Relaxed surfaces of Y2Co7 (R-3m)

Miller indices refer to the conventional cell with roughly a = 5.0 Å, c = 36.1 Å. A slab's termination, or an adsorbate's site, needn't be the most stable one. Unless it was free, the lattice is the bulk crystal's, which may come from another functional.

A (0001) slab (28 Co and 8 Y atoms, net moment 42.8 μB), relaxed in r2SCAN:
36
Lattice="5.0179 0 0 0 8.6913 0 0 0 27.173" pbc="T T F"
Co 0 0.015 8.028
Y 2.509 1.582 8.182
Y 0 5.725 8.154
Co 2.509 5.69 9.637
Co 0 1.559 9.73
Co 1.247 3.658 9.705
Co 3.771 3.658 9.705
Co 1.325 7.912 9.703
Co 3.693 7.912 9.703
Co 0 0.002 11.629
Y 0 5.807 11.632
Y 2.509 1.459 11.69
Co 0 2.843 11.721
Co 2.509 4.372 11.689
Co 2.509 7.287 11.669
Co 0 1.449 13.586
Co 1.255 3.621 13.598
Co 3.763 3.621 13.598
Co 2.509 5.794 13.586
Co 1.255 7.967 13.575
Co 3.763 7.967 13.575
Co 0 0.054 15.452
Y 2.509 1.438 15.483
Co 0 2.895 15.544
Co 2.509 4.301 15.504
Y 0 5.781 15.541
Co 2.509 7.216 15.484
Co 0 1.338 17.443
Co 1.325 3.676 17.47
Co 3.693 3.676 17.47
Co 2.509 5.899 17.536
Co 1.247 7.931 17.468
Co 3.771 7.931 17.468
Y 2.509 1.315 18.99
Y 0 5.864 19.019
Co 0 2.882 19.145

A (0001) slab (14 Co and 4 Y atoms, net moment 21.5 μB), relaxed in r2SCAN with the first 9 atoms held:
18
Lattice="5.0179 0 0 -2.509 4.3457 0 0 0 26.5635" pbc="T T F"
Co 0 2.897 11.567
Co 0 0 11.729
Y 2.509 1.449 11.738
Co 0 1.449 13.586
Co -1.254 3.621 13.586
Co 1.254 3.621 13.586
Y 2.509 1.449 15.435
Co 0 2.897 15.444
Co 0 0 15.606
Co 0 0 8.002
Y 2.509 1.449 8.126
Co 0 1.472 9.711
Co -1.234 3.61 9.711
Co 1.234 3.61 9.711
Co 0 1.518 17.422
Co -1.194 3.587 17.422
Co 1.194 3.587 17.422
Y 2.509 1.449 18.888

A (10-11) slab (42 Co and 12 Y atoms, net moment 65 μB), relaxed in r2SCAN with the first 20 atoms held:
54
Lattice="5.0179 0 0 -2.509 11.961 0 0 0 27.9528" pbc="T T F"
Co 2.509 10.066 11.675
Y 0 8.078 11.964
Co 2.509 6.244 12.188
Y 0 4.409 12.411
Co 2.509 2.421 12.7
Y 0 0.956 12.833
Co 2.509 8.423 13.381
Co 2.509 4.575 13.85
Co -1.215 10.338 13.9
Co 1.215 10.338 13.9
Co 2.509 0.526 14.344
Co -1.254 6.507 14.344
Co 1.254 6.507 14.344
Co 1.294 2.676 14.789
Co 3.724 2.676 14.789
Co 0 8.438 14.838
Co 0 4.59 15.308
Y 0 0.097 15.856
Co 0 10.593 15.989
Y 2.509 8.605 16.277
Y 2.509 7.751 7.848
Y 2.509 0.126 8.21
Y 2.509 3.89 8.207
Co 0 5.811 8.157
Co 0 1.903 8.501
Co 0 7.917 9.209
Co -1.293 9.892 9.499
Co 1.293 9.892 9.499
Co 0 3.97 9.614
Co 2.509 11.956 9.843
Co 1.275 6.003 10.083
Co 3.743 6.003 10.083
Co 1.299 2.084 10.448
Co 3.719 2.084 10.448
Co 2.509 8.006 10.506
Co 2.509 4.081 10.919
Y 0 11.518 11.445
Co 0 6.754 16.499
Y 2.509 4.934 16.764
Co 0 2.983 16.973
Y 2.509 1.509 17.182
Co 0 8.909 17.818
Co -1.206 10.933 18.223
Co 1.206 10.933 18.223
Co 0 5.04 18.362
Co -1.238 7.035 18.659
Co 1.238 7.035 18.659
Co 0 1.129 18.783
Co 2.509 9.03 18.966
Co 1.217 3.167 19.158
Co 3.801 3.167 19.158
Co 2.509 5.16 19.454
Co 2.509 11.215 20.084
Y 2.509 0.843 20.379

A (01-12) slab (42 Co and 12 Y atoms, net moment 64 μB), relaxed in r2SCAN with the first 18 atoms held:
54
Lattice="5.0179 0 0 0 12.2213 0 0 0 27.3423" pbc="T T F"
Y 2.509 11.097 11.872
Co 1.215 8.307 11.96
Co 3.803 8.307 11.96
Co 0 6.198 12.168
Co 0 0.293 12.264
Y 2.509 2.255 12.696
Co 0 4.05 13.135
Co 0 10.161 13.135
Y 2.509 5.846 13.573
Co 0 7.808 14.005
Co 0 1.902 14.102
Co 1.215 12.015 14.309
Co 3.803 12.015 14.309
Y 2.509 9.226 14.397
Co 0 5.668 15.02
Co 1.254 3.535 15.245
Co 3.763 3.535 15.245
Co 2.509 1.402 15.47
Y 0 11.959 7.339
Co 1.295 9.329 7.883
Co 3.723 9.329 7.883
Co 2.509 1.227 8.174
Co 2.509 7.161 8.277
Y 0 3.254 8.511
Co 2.509 11.238 8.78
Co 2.509 4.96 9.004
Y 0 6.852 9.31
Co 2.509 2.831 9.933
Co 2.509 8.801 9.892
Co 1.214 0.779 10.046
Co 3.804 0.779 10.046
Y 0 10.279 10.128
Co 2.509 6.615 10.871
Co 1.243 4.542 11.03
Co 3.775 4.542 11.03
Co 0 2.454 11.168
Co 1.202 7.342 16.241
Co 3.816 7.342 16.241
Y 0 10.06 16.176
Co 2.509 5.281 16.357
Co 2.509 11.529 16.457
Y 0 1.218 16.939
Co 2.509 3.02 17.306
Co 2.509 9.166 17.545
Y 0 4.903 17.827
Co 2.509 6.906 18.126
Co 2.509 0.714 18.48
Co 1.282 10.921 18.601
Co 3.736 10.921 18.601
Co 2.509 4.687 18.919
Y 0 8.327 19.028
Co 1.245 2.536 19.272
Co 3.773 2.536 19.272
Co 0 0.502 19.535

A (10-14) slab (42 Co and 12 Y atoms, net moment 63.9 μB), relaxed in r2SCAN with the first 21 atoms held:
54
Lattice="5.0179 0 0 0 13.2114 0 0 0 26.8532" pbc="T T F"
Y 2.509 0.088 11.392
Co 2.509 3.16 11.555
Co 0 9.546 11.612
Co 1.254 7.559 11.776
Co 3.763 7.559 11.776
Co 2.509 5.572 11.94
Co 0 11.958 11.997
Y 0 1.818 12.16
Y 2.509 10.173 12.918
Co 0 6.062 13.312
Co 1.294 4.083 13.447
Co 3.724 4.083 13.447
Co 2.509 1.906 13.729
Co 0 8.512 13.729
Co 1.294 12.94 14.01
Co 3.724 12.94 14.01
Co 0 10.961 14.145
Y 2.509 6.85 14.539
Y 0 1.993 15.298
Co 0 5.066 15.461
Co 2.509 11.452 15.518
Co 0 1.29 7.848
Co 1.236 5.729 8.041
Co 3.782 5.729 8.041
Co 2.509 7.867 7.992
Y 2.509 13.011 8.036
Co 0 3.699 8.253
Co 2.509 10.132 8.344
Y 0 8.475 8.903
Co 2.509 4.121 9.261
Co 1.289 2.114 9.567
Co 3.729 2.114 9.567
Co 0 13.167 9.73
Co 2.509 6.591 9.856
Co 1.225 11.102 10.029
Co 3.793 11.102 10.029
Co 2.509 9.011 10.349
Y 0 4.989 10.626
Co 1.234 9.444 15.675
Co 3.784 9.444 15.675
Co 2.509 0.657 15.849
Co 0 7.372 15.901
Y 2.509 3.778 16.126
Y 0 12.123 16.898
Co 2.509 7.935 17.089
Co 1.228 5.951 17.511
Co 3.79 5.951 17.511
Co 2.509 10.342 17.518
Co 0 3.877 17.733
Co 1.262 1.806 17.844
Co 3.756 1.806 17.844
Co 2.509 12.947 17.886
Y 0 8.552 18.339
Y 2.509 4.018 19.298
